Relaxed structures from a DFT study of these cases:
- rutile TiO2 with 1 Al for Ti and 1 Cl for O in 16 formula units; lowest arrangement found, stress-free
- anatase TiO2 with 1 Al for Ti and 1 Cl for O in 16 formula units; lowest arrangement found, stress-free
- α-PbO2-type TiO2 with 1 Al for Ti and 1 Cl for O in 16 formula units; lowest arrangement found, stress-free
- brookite TiO2 with 1 Al for Ti and 1 Cl for O in 16 formula units; lowest arrangement found, stress-free

They can include metastable forms, forms that only their symmetry keeps from distorting, and reference structures, such as a clean host or a free molecule. Many lattices were held, and may come from another functional. Learned potentials proposed many of the starting structures, and made any amorphous part.

A crystal, started in the brookite structure (1 Al, 1 Cl, 31 O and 15 Ti atoms), loosely relaxed in LDA with the lattice free:
48
Lattice="-0.0463 5.3864 5.042 -0.083 5.4651 -5.1258 -9.1272 0.1086 -0.0328" pbc="T T T"
Ti -1.282 4.948 -4.434
O -9.088 6.348 -4.246
O -4.533 6.284 -3.554
Ti -5.843 4.999 -3.305
O -2.63 7.702 -2.778
O -2.122 4.908 -2.75
O -6.72 3.414 -2.397
O -7.108 6.13 -2.412
Ti -1.166 3.257 -1.887
Ti -3.437 6.041 -1.914
O -9.064 1.998 -1.677
O -4.706 4.705 -1.657
Cl -0.298 7.196 -1.524
O -4.483 1.955 -0.985
O -4.557 7.377 -1.002
O -0.069 4.528 -0.943
Ti -5.689 3.288 -0.776
Ti -5.834 8.7 -0.771
Ti -7.796 5.869 -0.681
O -2.293 8.859 -0.306
O -2.447 0.663 -0.195
O -2.149 3.35 -0.247
O -2.522 6.076 -0.228
O -7.041 2.199 0.094
O -7.07 7.547 0.104
O -6.802 10.301 0.078
O -6.658 4.795 0.191
Ti -1.232 4.907 0.599
Ti -3.456 7.708 0.599
Ti -3.388 2.238 0.716
O -4.68 3.55 0.898
O -9.006 6.225 0.894
O -4.794 8.983 0.865
O -4.526 6.266 1.543
O -0.192 8.891 1.495
O -0.195 3.493 1.605
Ti -7.986 2.363 1.672
Ti -8.047 7.679 1.769
Ti -5.722 4.944 1.879
O -2.173 4.92 2.269
O -2.549 7.588 2.271
O -6.72 3.338 2.709
O -7.049 6.079 2.661
Al -1.406 3.526 3.119
Ti -3.417 6.032 3.182
O -4.669 4.642 3.446
O -0.191 4.604 4.056
Ti -8.006 5.946 4.283
